Relaxed structures from a DFT study of the gas-phase reaction Hf(N(CH3)2)3Cp + SiH(NH2)3 → HfH(N(CH3)2)2Cp + Si(NH2)3(N(CH3)2); second reactant: a molecular model of a hydride on nitride, surface modeled: silicon nitride

They can include metastable forms and fragments. Learned potentials proposed many of the starting structures.

A free molecule (9 C, 18 H, 1 Hf and 2 N atoms, singlet), relaxed in ωB97X-D3(BJ):
30
pbc="F F F"
Hf 0.393 -0.292 0.384
C -2.191 -1.876 -0.866
H -2.796 -1.46 -0.048
H -2.663 -1.572 -1.821
H -2.255 -2.981 -0.808
N -0.828 -1.414 -0.777
C 0.012 -1.932 -1.849
H -0.342 -1.612 -2.848
H 0.067 -3.037 -1.838
H 1.054 -1.567 -1.744
C 0.733 1.54 -2.178
H -0.059 0.87 -2.546
H 1.571 1.508 -2.902
H 0.329 2.572 -2.19
N 1.156 1.145 -0.852
C 2.177 2.019 -0.311
H 3.089 2.024 -0.939
H 1.827 3.068 -0.22
H 2.49 1.682 0.693
C 0.038 -0.591 2.882
H 0.597 -1.368 3.403
C 0.474 0.744 2.666
H 1.424 1.164 2.999
C -0.531 1.426 1.938
H -0.496 2.464 1.608
C -1.584 0.505 1.689
H -2.502 0.721 1.141
C -1.237 -0.734 2.288
H -1.831 -1.647 2.263
H 1.884 -1.369 0.783

The products' complex (11 C, 30 H, 1 Hf, 6 N and 1 Si atoms, singlet), relaxed in ωB97X-D3(BJ):
49
pbc="F F F"
Hf -0.272 0.546 0.014
C 0.021 -1.719 2.633
H 0.421 -2.701 2.942
H -1.031 -1.655 2.952
H 0.599 -0.944 3.15
N 0.144 -1.554 1.18
C -0.538 -2.67 0.514
H -0.385 -2.622 -0.572
H -1.624 -2.605 0.693
H -0.186 -3.644 0.897
C -0.783 -0.435 -2.872
H -1.485 -0.064 -3.647
H -0.532 -1.483 -3.152
H 0.134 0.168 -2.95
N -1.361 -0.335 -1.547
C -2.644 -0.998 -1.523
H -2.566 -2.059 -1.845
H -3.379 -0.517 -2.203
H -3.081 -1.007 -0.514
C -0.001 2.868 -1.992
H -0.991 2.434 -2.206
H -0.161 3.904 -1.62
H 0.531 2.958 -2.963
N 0.734 2.044 -1.059
C 2.047 2.589 -0.807
H 2.636 2.709 -1.742
H 2.622 1.942 -0.126
H 2.006 3.595 -0.333
C -2.62 1.409 0.589
H -3.417 1.229 -0.13
C -2.226 0.543 1.639
H -2.685 -0.413 1.889
C -1.145 1.162 2.324
H -0.624 0.775 3.195
C -0.871 2.393 1.689
H -0.074 3.088 1.955
C -1.785 2.547 0.621
H -1.822 3.385 -0.071
N 2.391 -2.959 0.553
H 3.37 -3.129 0.375
H 1.846 -3.602 -0.001
Si 1.88 -1.279 0.739
H 1.407 0.387 1.113
N 1.576 -0.698 -0.906
H 1.473 -1.397 -1.629
H 2.139 0.064 -1.257
N 3.188 -0.831 1.75
H 3.284 0.089 2.141
H 3.84 -1.507 2.116

An intermediate (11 C, 30 H, 1 Hf, 6 N and 1 Si atoms, singlet), relaxed in ωB97X-D3(BJ):
49
pbc="F F F"
Hf -0.366 0.528 0.059
C 0.705 -2.394 1.021
H -0.121 -2.556 1.729
H 0.335 -2.605 0.012
H 1.516 -3.107 1.258
N 1.191 -1.009 1.104
C 1.73 -0.782 2.446
H 2.2 0.205 2.518
H 2.497 -1.534 2.7
H 0.926 -0.837 3.198
C 0.125 1.336 -3.016
H 1.113 0.894 -2.818
H -0.296 0.767 -3.872
H 0.28 2.376 -3.377
N -0.737 1.268 -1.86
C -2.094 1.624 -2.224
H -2.439 1.039 -3.102
H -2.798 1.401 -1.408
H -2.203 2.698 -2.488
C -2.631 -1.628 0.875
H -2.405 -2.71 0.982
H -3.705 -1.56 0.601
H -2.513 -1.177 1.87
N -1.783 -0.997 -0.109
C -1.908 -1.697 -1.375
H -2.964 -1.734 -1.713
H -1.56 -2.75 -1.306
H -1.322 -1.197 -2.157
C -0.361 2.829 1.218
H 0.31 3.59 0.819
C -0.052 1.884 2.222
H 0.889 1.815 2.763
C -1.191 1.061 2.418
H -1.274 0.241 3.13
C -2.208 1.515 1.539
H -3.203 1.086 1.433
C -1.695 2.606 0.802
H -2.22 3.167 0.032
N 1.899 1.204 -0.294
H 2.442 1.781 0.335
H 1.917 1.641 -1.206
Si 2.271 -0.562 -0.299
H 0.801 -0.631 -1.091
N 3.89 -0.459 0.403
H 4.117 0.227 1.106
H 4.387 -1.315 0.606
N 2.732 -1.656 -1.536
H 3.694 -1.889 -1.721
H 2.084 -1.999 -2.225
